Relaxed point defects in RbNa2NbO4 (I-42m)

Each is one defect in a periodic cell, named by the atoms that it adds and removes. Nearby atoms may have rearranged, and its site needn't be the most stable one. Unless it was free, the lattice is the bulk crystal's, which may come from another functional.

One Na vacancy (Na25Nb13O52Rb13, charge -1), loosely relaxed in r2SCAN:
103
Lattice="2.9614 -2.9614 11.4601 -8.8842 -8.8842 3.82 11.8456 -5.9228 0" pbc="T T T"
O 4.051 -4.068 1.074
O 1.881 -1.9 1.065
Na 5.9 -8.93 1.947
Na 2.969 -5.956 1.922
Na 8.863 -6.007 1.94
Na -0.001 -2.969 1.886
O 7.107 -10.826 2.577
O -1.057 -7.03 2.702
O 6.985 -4.868 2.723
O 1.093 -4.841 2.718
O 10.764 -7.061 2.766
O 4.821 -7.041 2.766
Nb -0.072 -11.878 3.734
Nb 6.004 -11.822 3.726
Rb -2.948 -8.886 3.765
Rb 8.861 -8.926 3.817
Nb 0.005 -5.929 3.792
Nb 5.911 -5.938 3.822
Rb 2.949 -2.953 3.811
Rb 2.992 -14.656 3.938
Rb 2.931 -9.032 3.938
O 0.876 -13.074 4.779
O -1.12 -10.774 4.846
O 5.073 -10.595 4.752
O -4.801 -7.01 4.84
O 1.088 -7.001 4.877
O 7.019 -6.999 4.905
O -1.089 -4.861 4.883
O 4.831 -4.836 4.893
Na -2.952 -11.87 5.715
Na -5.863 -8.909 5.661
Na -0.056 -8.877 5.659
Na -2.97 -5.929 5.726
Na 2.961 -5.921 5.709
Na 8.898 -5.929 5.702
Na 5.945 -8.821 5.8
Na -0.022 -3.016 5.777
O -4.029 -9.992 6.523
O -1.882 -7.794 6.525
O 4.177 -13.929 6.648
O 7.822 -9.977 6.573
O 9.958 -7.808 6.556
O 4.038 -7.746 6.583
O 1.888 -4.064 6.572
O 1.738 -9.756 6.674
Rb 0.136 -11.879 7.485
Rb 5.792 -11.827 7.495
Nb -2.957 -8.892 7.603
Rb 0.019 -5.942 7.646
Rb 5.911 -5.891 7.637
Nb 2.97 -2.951 7.63
Nb 2.985 -14.888 7.69
Nb 8.889 -8.885 7.656
Nb 2.943 -8.797 7.702
O 1.906 -13.757 8.741
O -1.859 -9.972 8.674
O 9.986 -9.969 8.73
O 4.032 -9.932 8.739
O -4.05 -7.809 8.676
O 7.774 -7.801 8.712
O 4.062 -4.013 8.725
O 4.019 -15.98 8.819
O 1.926 -7.704 8.847
Na 2.977 -11.85 9.443
Na 5.911 -14.81 9.499
Na 8.874 -11.858 9.515
Na -2.942 -11.846 9.495
Na 0.025 -8.883 9.48
Na 5.918 -8.896 9.537
Na 8.842 -5.9 9.475
Na 11.859 -8.86 9.573
Na 2.98 -5.837 9.632
O 10.674 -6.984 10.247
O -1.077 -12.942 10.32
O 4.833 -12.911 10.324
O -4.833 -10.77 10.342
O 1.1 -10.757 10.327
O -1.064 -7.002 10.328
O 7.019 -10.754 10.352
O 4.856 -7.004 10.359
O 1.079 -4.793 10.425
Rb 2.972 -14.805 11.434
Nb 0.011 -11.851 11.392
Nb 5.927 -11.85 11.421
Rb -2.95 -8.887 11.413
Rb 2.988 -8.895 11.436
Nb 5.938 -5.935 11.45
Rb 8.904 -8.898 11.458
Nb 0 -5.934 11.451
O 4.847 -16.675 12.528
O 7.01 -12.954 12.485
O 1.081 -12.926 12.495
O -1.076 -10.779 12.482
O 4.853 -10.773 12.526
O 1.107 -7.019 12.51
O 10.739 -10.815 12.555
Na 2.982 -11.872 13.323
Na 0.063 -8.929 13.27
Na 5.927 -14.805 13.389
Na -2.953 -11.823 13.362
O 4.022 -13.765 14.141
O -4.024 -9.929 14.139
O -1.877 -13.714 14.189
